Relaxed structures: GaAs0.9375P0.0625/AlAs0.875P0.125 on GaAs(001)

Each layer is strained to the substrate's lattice, and an alloy is one quasirandom cell.

A superlattice of the two layers (Al24As44Ga24P4), relaxed in r2SCAN:
96
Lattice="7.9917 0 0 0 7.9917 0 0 0 33.7585" pbc="T T T"
Ga 4.007 0 0.683
Ga 7.981 0.006 0.676
Ga 0 3.99 0.693
Ga 3.996 3.995 0.701
As 1.995 0.003 2.085
As 5.997 0.003 2.104
As 1.995 3.992 2.106
As 5.997 3.992 2.108
Ga 1.994 1.994 3.514
Ga 5.997 1.997 3.52
Ga 1.996 5.998 3.505
Ga 5.996 5.994 3.511
As 0.001 1.996 4.94
As 3.994 1.996 4.922
As 0.001 5.995 4.921
As 3.994 5.995 4.916
Ga 0.001 4.007 6.343
Ga 3.995 3.997 6.328
Ga 0 7.981 6.346
Ga 3.995 7.99 6.33
As 2.006 4.006 7.749
As 5.985 4.006 7.749
As 2.006 7.982 7.75
As 5.985 7.982 7.75
Ga 2 1.998 9.142
Ga 5.991 1.997 9.144
Ga 2.044 5.994 9.181
Ga 5.947 5.995 9.183
As 0.001 1.997 10.55
As 0.001 5.995 10.55
P 3.994 5.996 10.55
As 3.994 1.997 10.552
Ga 3.995 4.043 11.914
Ga 3.992 7.945 11.921
Ga 0 3.998 11.955
Ga 0.003 7.99 11.961
As 2.008 4.005 13.347
As 5.983 4.005 13.344
As 5.983 7.983 13.347
As 2.007 7.984 13.365
Ga 5.981 1.999 14.748
Ga 2.01 2.008 14.764
Ga 1.997 5.984 14.778
Ga 5.994 5.993 14.764
As 4.004 2.008 16.188
As 7.983 2.008 16.164
As 4.004 5.984 16.191
As 7.983 5.984 16.187
Al 3.999 0.001 17.579
Al 7.989 0.006 17.569
Al 4.04 3.995 17.617
Al 7.947 3.99 17.607
As 1.994 0.004 18.984
As 5.998 0.004 18.988
As 1.994 3.992 18.981
P 5.998 3.992 18.988
Al 1.993 2 20.401
Al 5.999 2.04 20.366
Al 1.995 5.991 20.39
Al 5.997 5.952 20.356
As 4.004 2.004 21.792
As 7.984 2.004 21.812
As 4.004 5.987 21.784
As 7.984 5.988 21.792
Al 0 4.006 23.225
Al 3.996 3.998 23.207
Al 4.002 7.99 23.199
Al 7.986 7.981 23.216
As 2.007 4.006 24.629
As 5.986 4.006 24.629
As 2.007 7.981 24.629
As 5.985 7.981 24.628
Al 2.002 2.004 26.031
Al 5.991 1.998 26.022
Al 2.043 5.987 26.069
Al 5.951 5.994 26.06
As 4.002 2.005 27.442
As 7.986 2.006 27.437
P 4.003 5.985 27.438
As 7.986 5.986 27.435
Al 4.037 4.039 28.829
Al 3.999 7.947 28.795
Al 7.99 7.989 28.832
Al 7.95 3.999 28.865
As 2.007 4.004 30.22
P 5.984 4.005 30.219
As 2.009 7.984 30.225
As 5.984 7.984 30.228
Al 2.01 2.001 31.627
Al 5.982 2.043 31.589
Al 5.996 5.949 31.604
Al 1.996 5.99 31.642
As 4.006 2.007 33.031
As 7.982 2.007 33.009
As 4.006 5.984 33.034
As 7.982 5.985 33.032
